Relaxed structures: I-42d CuGaSe2(110) on F-43m SiC(110)

2 cells of CuGaSe2(110) on 6 of SiC(110), with [1-10] along [1-1-1]; the film is strained by −3.5% and −4.8% in the plane and +3.4% along its normal. The learned potential PET-MAD placed the film on the substrate, for up to three pairs of terminations. DFT then relaxed up to 6 Å on each side of the interface, with the rest of the substrate held and the rest of the film rigid, and the same atoms of each slab alone.

The interface (72 C, 24 Cu, 24 Ga, 48 Se and 72 Si atoms), relaxed in r2SCAN+rVV10:
240
Lattice="6.1523 4.3503 0 -6.1523 8.7007 0 0 0 56" pbc="T T F"
C -0.002 1.129 7.203
C -3.079 5.479 7.203
C -0.002 5.479 7.203
C 3.074 5.479 7.203
C -3.079 9.83 7.203
C -0.002 9.83 7.203
Si 1.534 1.952 7.441
Si -1.542 6.303 7.441
Si 1.534 6.303 7.441
Si 4.61 6.303 7.441
Si -1.542 10.653 7.441
Si 1.534 10.653 7.441
Si -0.001 0.003 8.672
C -1.54 3.291 8.71
C 1.536 3.291 8.71
C 4.612 3.291 8.71
Si -3.077 4.353 8.672
Si -0.001 4.353 8.672
Si 3.075 4.353 8.672
C -4.616 7.641 8.71
C -1.54 7.641 8.71
C 1.536 7.641 8.71
Si -3.077 8.703 8.672
Si -0.001 8.703 8.672
C -0.002 1.084 10.254
Si 1.537 2.173 10.281
C -3.078 5.435 10.254
C -0.002 5.435 10.254
C 3.075 5.435 10.254
Si -1.539 6.523 10.281
Si 1.537 6.523 10.281
Si 4.613 6.523 10.281
C -3.078 9.785 10.254
C -0.002 9.785 10.254
Si -1.539 10.873 10.281
Si 1.537 10.873 10.281
Si -0.001 0.002 11.795
C -1.54 3.267 11.799
C 1.536 3.267 11.799
C 4.613 3.267 11.799
Si -3.077 4.353 11.795
Si -0.001 4.353 11.795
Si 3.075 4.353 11.795
C -4.616 7.617 11.799
C -1.54 7.617 11.799
C 1.536 7.617 11.799
Si -3.077 8.703 11.795
Si -0.001 8.703 11.795
C 0 1.088 13.334
Si -1.538 2.175 13.334
Si 1.538 2.175 13.334
C -3.076 5.438 13.334
C 0 5.438 13.334
C 3.076 5.438 13.334
Si -4.614 6.526 13.334
Si -1.538 6.525 13.334
Si 1.538 6.525 13.334
C -3.076 9.788 13.334
C 0 9.788 13.334
Si -1.538 10.876 13.334
Si 0 0 14.872
C -1.538 3.263 14.872
C 1.538 3.263 14.872
C 4.614 3.263 14.872
Si -3.076 4.35 14.872
Si 0 4.35 14.872
Si 3.076 4.35 14.872
C -4.614 7.613 14.872
C -1.538 7.613 14.872
C 1.538 7.613 14.872
Si -3.076 8.701 14.872
Si 0 8.701 14.872
C 0 1.088 16.41
Si -1.538 2.175 16.41
Si 1.538 2.175 16.41
C -3.076 5.438 16.41
C 0 5.438 16.41
C 3.076 5.438 16.41
Si -4.614 6.526 16.41
Si -1.538 6.525 16.41
Si 1.538 6.525 16.41
C -3.076 9.788 16.41
C 0 9.788 16.41
Si -1.538 10.876 16.41
Si 0 0 17.948
C -1.538 3.263 17.948
C 1.538 3.263 17.948
C 4.614 3.263 17.948
Si -3.076 4.35 17.948
Si 0 4.35 17.948
Si 3.076 4.35 17.948
C -4.614 7.613 17.948
C -1.538 7.613 17.948
C 1.538 7.613 17.948
Si -3.076 8.701 17.948
Si 0 8.701 17.948
C -0.002 1.092 19.488
Si 1.539 2.175 19.481
C -3.076 5.443 19.482
C -0.002 5.432 19.476
C 3.076 5.432 19.504
Si -4.617 6.528 19.491
Si -1.534 6.525 19.48
Si 1.535 6.521 19.488
Si 4.611 6.527 19.496
C -3.078 9.788 19.475
C 0.002 9.785 19.5
Si -1.537 10.872 19.488
C -1.552 3.259 21.043
C 1.532 3.261 21.022
Si 3.079 4.337 21.048
Si 6.145 4.348 21.018
Si -0.005 4.35 21.02
C -4.624 7.611 21.028
C -1.538 7.619 21.014
C 1.547 7.602 21.023
Si -3.079 8.698 21.008
Si 0.01 8.693 21.046
Si 3.064 8.697 21.008
C -1.529 11.96 21.03
Si 1.52 2.14 22.527
C -3.098 5.459 22.539
C 0.008 5.46 22.509
Si -1.539 6.499 22.516
C -3.066 9.814 22.506
C -0.042 1.092 22.57
Si -1.55 2.192 22.615
C 3.071 5.4 22.639
Si 1.551 6.521 22.587
Si -4.625 6.551 22.609
C -0.005 9.762 22.63
Si -1.522 10.866 22.568
C -4.588 7.728 24.046
Si 3.069 8.644 23.97
Si 0.031 12.971 24.031
C 1.475 3.201 24.077
C -1.52 3.398 24.072
Si 3.08 4.206 24.114
Si 0.047 4.489 24.141
C -1.584 7.578 24.056
C 1.59 7.59 24.117
Si 0.051 8.544 24.114
Si -3.062 8.755 24.057
C -1.53 11.917 24.169
Cu 1.017 6.131 25.427
Ga -2.021 10.386 25.548
Se 0.964 1.963 25.592
Se -2.172 6.353 25.568
Ga -1.378 2.748 25.911
Cu -4.483 6.928 25.851
Se 3.226 5.248 26.238
Se 0.15 9.506 26.193
Se -2.555 3.879 27.823
Se -5.496 8.253 27.836
Ga 4.399 4.008 28.029
Se 0.573 6.026 27.962
Ga -1.762 6.099 28.044
Cu 1.201 8.268 27.957
Se -2.592 10.54 27.975
Cu 1.256 1.781 28.202
Cu -1.879 3.08 29.936
Ga 1.356 5.148 30.028
Se 3.729 5.142 30.046
Ga -4.863 7.332 29.984
Se -2.481 7.302 29.991
Se 0.598 9.401 29.971
Cu -1.743 9.545 29.981
Se 0.478 2.935 30.055
Ga 1.298 1.879 32.046
Se -2.485 4.012 32.038
Cu 4.351 4.087 32.042
Cu -1.802 6.262 32.042
Ga 1.298 8.404 32.046
Se -2.485 10.538 32.038
Se 0.547 6.156 32.052
Se -5.606 8.331 32.052
Se 0.592 2.928 34.097
Ga -1.777 2.966 34.09
Se 3.625 5.068 34.082
Cu 1.278 5.179 34.089
Se -2.527 7.243 34.082
Cu -4.874 7.354 34.089
Ga -1.777 9.492 34.09
Se 0.592 9.453 34.097
Cu 1.275 1.912 36.132
Se -2.53 3.98 36.142
Ga 4.374 4.054 36.136
Ga -1.778 6.229 36.136
Se 0.591 6.188 36.128
Se -5.561 8.363 36.128
Cu 1.275 8.438 36.132
Se -2.529 10.506 36.142
Se 0.549 2.893 38.172
Cu -1.798 3.004 38.179
Ga 1.299 5.141 38.18
Se 3.668 5.103 38.187
Ga -4.854 7.316 38.18
Se -2.484 7.278 38.187
Se 0.549 9.418 38.172
Cu -1.798 9.529 38.179
Ga 1.298 1.879 40.226
Se -2.485 4.012 40.217
Cu 4.351 4.087 40.222
Se 0.547 6.156 40.232
Cu -1.802 6.262 40.222
Se -5.606 8.331 40.232
Ga 1.298 8.404 40.226
Se -2.485 10.538 40.217
Se 0.592 2.927 42.277
Ga -1.777 2.966 42.27
Se 3.625 5.068 42.262
Cu 1.278 5.179 42.269
Se -2.527 7.243 42.262
Cu -4.874 7.354 42.269
Ga -1.777 9.492 42.27
Se 0.592 9.453 42.277
Cu 1.294 1.894 44.281
Ga 4.396 4.068 44.295
Ga -1.756 6.243 44.295
Se 0.609 6.159 44.306
Se -5.544 8.334 44.306
Cu 1.294 8.419 44.281
Se -2.499 3.984 44.366
Se -2.499 10.509 44.366
Se 0.462 2.828 46.307
Se 3.676 5.181 46.289
Se -2.477 7.356 46.289
Se 0.462 9.353 46.307
Ga 1.295 5.046 46.354
Ga -4.857 7.221 46.354
Cu -1.959 3.204 46.639
Cu -1.959 9.729 46.639
Ga 1.732 1.522 47.837
Cu 4.571 3.647 47.758
Cu -1.582 5.822 47.758
Ga 1.732 8.048 47.837
Se 0.671 6.027 48.438
Se -5.482 8.203 48.438
Se -2.402 3.98 48.859
Se -2.402 10.506 48.859

The strained slab of I-42d CuGaSe2(110) alone (24 Cu, 24 Ga and 48 Se atoms), relaxed in r2SCAN+rVV10:
96
Lattice="6.1523 4.3503 0 -6.1523 8.7007 0 0 0 38.4" pbc="T T F"
Se 0.655 2.814 7.486
Se 0.658 9.339 7.488
Se 3.717 4.872 7.908
Se -2.434 7.047 7.908
Ga -1.361 2.538 8.521
Ga -1.359 9.063 8.521
Cu 1.476 4.641 8.598
Cu -4.676 6.818 8.597
Cu 1.1 2.028 9.696
Cu 1.1 8.553 9.698
Ga 4.347 3.883 9.995
Ga -1.805 6.058 9.995
Se -2.644 3.833 10.053
Se 0.584 6.187 10.06
Se -5.569 8.363 10.059
Se -2.644 10.359 10.052
Se 0.564 2.81 11.986
Se 0.563 9.337 11.986
Cu -1.793 2.893 12.07
Se 3.674 4.987 12.05
Ga 1.305 5.074 12.063
Ga -4.847 7.25 12.062
Se -2.479 7.162 12.05
Cu -1.794 9.419 12.07
Ga 1.284 1.794 14.091
Se -2.499 3.928 14.082
Cu 4.337 4.002 14.086
Se 0.533 6.071 14.097
Cu -1.815 6.177 14.086
Se -5.62 8.246 14.097
Ga 1.284 8.319 14.091
Se -2.499 10.453 14.082
Se 0.578 2.843 16.141
Ga -1.791 2.881 16.135
Se 3.611 4.983 16.126
Cu 1.264 5.094 16.134
Se -2.541 7.158 16.126
Cu -4.888 7.269 16.134
Ga -1.791 9.407 16.135
Se 0.578 9.368 16.141
Cu 1.261 1.827 18.176
Se -2.543 3.896 18.186
Ga 4.36 3.969 18.181
Ga -1.792 6.144 18.181
Se 0.577 6.103 18.172
Se -5.575 8.278 18.172
Cu 1.261 8.353 18.176
Se -2.543 10.421 18.186
Se 0.535 2.808 20.216
Cu -1.812 2.919 20.224
Se 3.654 5.018 20.231
Ga 1.285 5.056 20.225
Ga -4.867 7.232 20.225
Se -2.498 7.193 20.231
Se 0.535 9.333 20.216
Cu -1.812 9.444 20.224
Ga 1.284 1.794 22.271
Se -2.499 3.928 22.262
Cu 4.337 4.002 22.266
Se 0.533 6.071 22.276
Cu -1.815 6.177 22.266
Se -5.62 8.246 22.276
Ga 1.284 8.319 22.271
Se -2.499 10.453 22.262
Se 0.578 2.843 24.321
Ga -1.791 2.881 24.315
Se 3.611 4.983 24.306
Cu 1.264 5.094 24.314
Se -2.541 7.158 24.306
Cu -4.888 7.269 24.314
Ga -1.791 9.407 24.315
Se 0.578 9.368 24.321
Cu 1.281 1.809 26.325
Ga 4.382 3.983 26.34
Ga -1.77 6.158 26.34
Cu 1.28 8.335 26.325
Se -2.513 3.899 26.41
Se 0.595 6.074 26.351
Se -5.557 8.249 26.351
Se -2.513 10.425 26.41
Se 3.662 5.096 28.334
Se -2.49 7.271 28.334
Se 0.448 2.743 28.351
Ga 1.282 4.961 28.398
Ga -4.871 7.137 28.398
Se 0.448 9.269 28.351
Cu -1.973 3.119 28.684
Cu -1.973 9.644 28.684
Cu 4.557 3.562 29.802
Cu -1.596 5.737 29.802
Ga 1.718 1.438 29.881
Ga 1.718 7.963 29.881
Se 0.657 5.943 30.483
Se -5.495 8.118 30.483
Se -2.416 3.895 30.903
Se -2.416 10.421 30.903
